Relaxed structures: P63mc CdSe(10-10) on Fm-3m PbSe(100)

3 cells of CdSe(10-10) on 5 of PbSe(100), with [1-210] along [011]; the film is strained by +2.7% and +0.4% in the plane and −1.4% along its normal. The learned potential PET-MAD placed the film on the substrate, for up to three pairs of terminations. DFT then relaxed up to 6 Å on each side of the interface, with the rest of the substrate held and the rest of the film rigid, and the same atoms of each slab alone.

The interface (36 Cd, 40 Pb and 76 Se atoms), relaxed in r2SCAN+rVV10:
152
Lattice="4.3452 0 0 0 21.726 0 0 0 57.6" pbc="T T F"
Se 4.343 4.338 6.747
Se 4.343 8.683 6.747
Se 4.343 13.028 6.747
Se 4.343 17.373 6.747
Se 4.343 21.718 6.747
Pb 2.167 2.171 6.767
Pb 2.167 6.516 6.767
Pb 2.167 10.861 6.767
Pb 2.167 15.206 6.767
Pb 2.167 19.552 6.767
Pb 4.342 0 9.645
Pb 4.342 4.345 9.645
Pb 4.342 8.69 9.645
Pb 4.342 13.035 9.645
Pb 4.342 17.381 9.645
Se 2.168 2.169 9.652
Se 2.168 6.514 9.652
Se 2.168 10.859 9.652
Se 2.168 15.204 9.652
Se 2.168 19.55 9.652
Se 0 0 12.854
Pb 2.173 2.173 12.854
Se 0 4.345 12.854
Pb 2.173 6.518 12.854
Se 0 8.69 12.854
Pb 2.173 10.863 12.854
Se 0 13.036 12.854
Pb 2.173 15.208 12.854
Se 0 17.381 12.854
Pb 2.173 19.553 12.854
Pb 0 0 15.926
Se 2.173 2.173 15.926
Pb 0 4.345 15.926
Se 2.173 6.518 15.926
Pb 0 8.69 15.926
Se 2.173 10.863 15.926
Pb 0 13.036 15.926
Se 2.173 15.208 15.926
Pb 0 17.381 15.926
Se 2.173 19.553 15.926
Se 0 0 18.999
Pb 2.173 2.173 18.999
Se 0 4.345 18.999
Pb 2.173 6.518 18.999
Se 0 8.69 18.999
Pb 2.173 10.863 18.999
Se 0 13.036 18.999
Pb 2.173 15.208 18.999
Se 0 17.381 18.999
Pb 2.173 19.553 18.999
Pb 0 0 22.071
Se 2.173 2.173 22.071
Pb 0 4.345 22.071
Se 2.173 6.518 22.071
Pb 0 8.69 22.071
Se 2.173 10.863 22.071
Pb 0 13.036 22.071
Se 2.173 15.208 22.071
Pb 0 17.381 22.071
Se 2.173 19.553 22.071
Se 4.344 8.645 25.142
Pb 2.192 2.127 25.156
Se 0.02 4.343 25.205
Pb 2.198 6.52 25.195
Pb 2.164 10.806 25.236
Se 4.34 12.997 25.231
Pb 2.16 15.219 25.182
Se 0 17.389 25.241
Pb 2.211 19.547 25.227
Se 0.01 21.692 25.151
Se 2.211 2.175 28.034
Se 2.143 15.134 28.037
Pb 0.076 4.241 28.093
Pb 4.306 13.004 28.094
Pb 0.023 0.11 28.206
Se 2.179 10.847 28.189
Se 2.249 6.415 28.35
Pb 4.28 8.717 28.251
Pb 4.27 17.231 28.274
Se 2.297 19.54 28.47
Cd 3.173 5.952 31.014
Se 3.651 0.978 31.074
Se 3.709 15.826 31.097
Cd 3.167 20.099 31.053
Se 3.68 8.531 31.166
Cd 3.542 13.331 31.57
Se 1.081 4.707 32.047
Cd 1.473 1.98 32.159
Se 1.387 12.025 32.198
Se 1.05 19.203 32.293
Cd 1.505 9.309 32.379
Cd 1.531 16.605 32.367
Cd 1.362 5.57 34.598
Se 1.385 1.153 34.706
Cd 1.371 12.906 34.74
Cd 1.371 20.217 34.731
Se 1.384 8.283 34.79
Se 1.383 15.556 34.784
Cd 3.543 2.047 35.917
Se 3.543 4.728 35.907
Cd 3.543 9.289 35.917
Se 3.543 11.97 35.907
Cd 3.543 16.531 35.917
Se 3.543 19.212 35.907
Se 3.543 1.106 38.399
Cd 3.543 5.667 38.389
Se 3.543 8.348 38.399
Cd 3.543 12.909 38.389
Se 3.543 15.59 38.399
Cd 3.543 20.151 38.389
Cd 1.37 2.047 39.612
Se 1.371 4.728 39.602
Cd 1.37 9.289 39.612
Se 1.371 11.97 39.602
Cd 1.37 16.531 39.612
Se 1.371 19.212 39.602
Se 1.371 1.106 42.093
Cd 1.37 5.667 42.083
Se 1.371 8.348 42.093
Cd 1.37 12.909 42.083
Se 1.371 15.59 42.093
Cd 1.37 20.151 42.083
Cd 3.543 2.047 43.306
Se 3.543 4.728 43.296
Cd 3.543 9.289 43.306
Se 3.543 11.97 43.296
Cd 3.543 16.531 43.306
Se 3.543 19.212 43.296
Se 3.543 1.106 45.788
Cd 3.543 5.667 45.778
Se 3.543 8.348 45.788
Cd 3.543 12.909 45.778
Se 3.543 15.59 45.788
Cd 3.543 20.151 45.778
Cd 1.372 2.082 46.949
Cd 1.372 9.324 46.949
Cd 1.372 16.566 46.949
Se 1.37 4.756 47.001
Se 1.37 11.998 47.001
Se 1.37 19.24 47.001
Se 1.37 1.188 49.47
Cd 1.374 5.668 49.532
Se 1.37 8.43 49.47
Cd 1.374 12.91 49.532
Se 1.37 15.672 49.47
Cd 1.374 20.152 49.532
Cd 3.543 2.557 50.037
Cd 3.543 9.799 50.037
Cd 3.543 17.041 50.037
Se 3.546 4.96 50.835
Se 3.546 12.202 50.835
Se 3.546 19.444 50.835

The strained slab of P63mc CdSe(10-10) alone (36 Cd and 36 Se atoms), relaxed in r2SCAN+rVV10:
72
Lattice="4.3452 0 0 0 21.726 0 0 0 33.6" pbc="T T F"
Se 3.559 1.304 6.815
Se 3.559 8.546 6.815
Se 3.558 15.788 6.816
Cd 3.556 6.144 7.613
Cd 3.557 13.386 7.613
Cd 3.556 20.628 7.614
Cd 1.387 2.017 8.112
Cd 1.387 9.259 8.112
Cd 1.387 16.501 8.112
Se 1.384 4.78 8.178
Se 1.384 12.021 8.178
Se 1.383 19.264 8.179
Se 1.383 1.107 10.646
Se 1.383 8.349 10.646
Se 1.383 15.591 10.646
Cd 1.386 5.675 10.698
Cd 1.386 12.917 10.697
Cd 1.385 20.159 10.697
Cd 3.556 2.016 11.867
Se 3.557 4.697 11.858
Cd 3.556 9.258 11.867
Se 3.557 11.939 11.858
Cd 3.556 16.5 11.867
Se 3.557 19.181 11.858
Se 3.557 1.075 14.349
Cd 3.557 5.636 14.339
Se 3.557 8.317 14.349
Cd 3.557 12.878 14.339
Se 3.557 15.559 14.349
Cd 3.557 20.12 14.339
Cd 1.383 2.016 15.562
Se 1.384 4.697 15.552
Cd 1.383 9.258 15.562
Se 1.384 11.939 15.552
Cd 1.383 16.5 15.562
Se 1.384 19.181 15.552
Se 1.384 1.075 18.044
Cd 1.384 5.636 18.034
Se 1.384 8.317 18.044
Cd 1.384 12.878 18.034
Se 1.384 15.559 18.044
Cd 1.384 20.12 18.034
Se 3.557 4.697 19.247
Se 3.557 11.939 19.247
Se 3.557 19.181 19.247
Cd 3.556 2.016 19.256
Cd 3.556 9.258 19.256
Cd 3.556 16.5 19.256
Se 3.557 1.075 21.738
Cd 3.557 5.636 21.728
Se 3.557 8.317 21.738
Cd 3.557 12.878 21.728
Se 3.557 15.559 21.738
Cd 3.557 20.12 21.728
Cd 1.385 2.051 22.899
Cd 1.385 9.293 22.899
Cd 1.385 16.535 22.899
Se 1.384 4.725 22.951
Se 1.384 11.967 22.951
Se 1.384 19.209 22.951
Se 1.383 1.157 25.42
Se 1.383 8.399 25.42
Se 1.383 15.641 25.42
Cd 1.387 5.637 25.483
Cd 1.387 12.879 25.483
Cd 1.387 20.121 25.483
Cd 3.556 2.526 25.987
Cd 3.556 9.768 25.987
Cd 3.556 17.01 25.987
Se 3.559 4.929 26.785
Se 3.559 12.171 26.785
Se 3.559 19.413 26.785
